Relaxed crystal structures

Ga3Ge (Fm-3m), relaxed in r2SCAN+rVV10:
{"group": "Fm-3m", "cell": {"a": 6.612}, "sites": [["Ga", "4a", 0, 0, 0], ["Ga", "8c", 0.25, 0.25, 0.25], ["Ge", "4b", 0.5, 0.5, 0.5]]}

RbGa6Ge (R-3m), relaxed in r2SCAN+rVV10:
{"group": "R-3m", "cell": {"a": 6.738, "c": 27.581}, "sites": [["Rb", "6c", 0, 0, 0.1961], ["Ge", "6c", 0, 0, 0.4537], ["Ga", "18h", 0.1374, -0.1374, 0.0764], ["Ga", "18h", 0.2025, -0.2025, -0.0185]]}

RbGa6Ge (P-3m1), relaxed in r2SCAN+rVV10:
{"group": "P-3m1", "cell": {"a": 6.47, "c": 11.277}, "sites": [["Rb", "2d", "1/3", "2/3", 0.1329], ["Ga", "6i", 0.1415, 0.8585, 0.6972], ["Ga", "6i", 0.2, 0.8, 0.45], ["Ge", "2d", "1/3", "2/3", 0.8157]]}

KGaGe (P4/nmm), relaxed in r2SCAN+rVV10:
{"group": "P4/nmm", "origin": 2, "cell": {"a": 4.32, "c": 8.066}, "sites": [["Ga", "2a", 0.75, 0.25, 0], ["Ge", "2c", 0.25, 0.25, 0.1906], ["K", "2c", 0.25, 0.25, 0.6554]]}

RbGaGe (P4/nmm), relaxed in r2SCAN+rVV10:
{"group": "P4/nmm", "origin": 2, "cell": {"a": 4.37, "c": 8.469}, "sites": [["Ga", "2a", 0.75, 0.25, 0], ["Ge", "2c", 0.25, 0.25, 0.1781], ["Rb", "2c", 0.25, 0.25, 0.6551]]}

RbGa4Ge (Pmn21), relaxed in r2SCAN+rVV10:
{"group": "Pmn2_1", "cell": {"a": 4.795, "b": 12.68, "c": 4.714}, "sites": [["Ga", "2a", 0, 0.0857, 0.1436], ["Ga", "2a", 0, 0.9032, 0.955], ["Ga", "2a", 0, 0.1934, 0.581], ["Ga", "2a", 0, 0.8066, 0.4581], ["Ge", "2a", 0, 0.2992, 0.0226], ["Rb", "2a", 0, 0.5965, -0.0089]]}

RbGa5 (Pmn21), relaxed in r2SCAN+rVV10:
{"group": "Pmn2_1", "cell": {"a": 4.565, "b": 13.446, "c": 4.658}, "sites": [["Ga", "2a", 0, 0.0866, 0.1436], ["Ga", "2a", 0, 0.9115, 0.9672], ["Ga", "2a", 0, 0.1963, 0.5968], ["Ga", "2a", 0, 0.8074, 0.4675], ["Ga", "2a", 0, 0.2997, 0.0615], ["Rb", "2a", 0, 0.5966, 0.0336]]}

RbGa2Ge (I4/mmm), relaxed in r2SCAN+rVV10:
{"group": "I4/mmm", "cell": {"a": 6.03, "c": 14.253}, "sites": [["Rb", "4d", 0, 0.5, 0.25], ["Ga", "8i", 0.2988, 0, 0], ["Ge", "4e", 0, 0, 0.1312]]}

NaGaGe (P4/nmm), relaxed in r2SCAN+rVV10:
{"group": "P4/nmm", "origin": 2, "cell": {"a": 4.173, "c": 7.27}, "sites": [["Ga", "2a", 0.75, 0.25, 0], ["Ge", "2c", 0.25, 0.25, 0.2197], ["Na", "2c", 0.25, 0.25, 0.646]]}

KGa2Ge (P4/nmm), relaxed in r2SCAN+rVV10:
{"group": "P4/nmm", "origin": 2, "cell": {"a": 4.429, "c": 18.573}, "sites": [["Ga", "2a", 0.75, 0.25, 0], ["Ga", "2c", 0.25, 0.25, 0.0758], ["Ga", "4f", 0.75, 0.25, 0.2886], ["Ge", "2c", 0.25, 0.25, 0.2122], ["Ge", "2c", 0.25, 0.25, 0.6328], ["K", "2c", 0.25, 0.25, 0.8534], ["K", "2c", 0.25, 0.25, 0.434]]}

K3Ga7Ge3 (P4/nmm), relaxed in r2SCAN+rVV10:
{"group": "P4/nmm", "origin": 2, "cell": {"a": 4.44, "c": 29.224}, "sites": [["Ga", "2a", 0.75, 0.25, 0], ["Ga", "2c", 0.25, 0.25, 0.1342], ["Ga", "4f", 0.75, 0.25, 0.1826], ["Ga", "2c", 0.25, 0.25, 0.7689], ["Ga", "4f", 0.75, 0.25, 0.3659], ["Ge", "2c", 0.25, 0.25, 0.0473], ["Ge", "2c", 0.25, 0.25, 0.6825], ["Ge", "2c", 0.25, 0.25, 0.4159], ["K", "2c", 0.25, 0.25, 0.9095], ["K", "2c", 0.25, 0.25, 0.276], ["K", "2c", 0.25, 0.25, 0.5418]]}
